Relaxed point defects in TmNi4B (P6/mmm)

Each is one defect in a periodic cell, named by the atoms that it adds and removes. Nearby atoms may have rearranged, and its site needn't be the most stable one. Unless it was free, the lattice is the bulk crystal's, which may come from another functional.

One interstitial H atom (B2HNi8Tm2), relaxed in r2SCAN with the lattice free:
13
Lattice="2.5257 4.2718 0 2.4366 -4.2204 0 0 0 -6.86" pbc="T T T"
Ni 2.674 -1.36 -6.785
Ni 2.363 1.274 -6.785
H 3.782 2.093 -6.785
Tm 2.563 4.203 -6.785
Ni 3.782 2.093 -4.888
Ni 2.519 -0.043 -4.73
Ni 1.301 2.067 -4.73
B 2.422 -1.506 -3.355
B 2.616 1.419 -3.355
Tm 2.564 4.203 -3.355
Ni 2.519 -0.043 -1.98
Ni 1.301 2.067 -1.98
Ni 3.782 2.093 -1.822
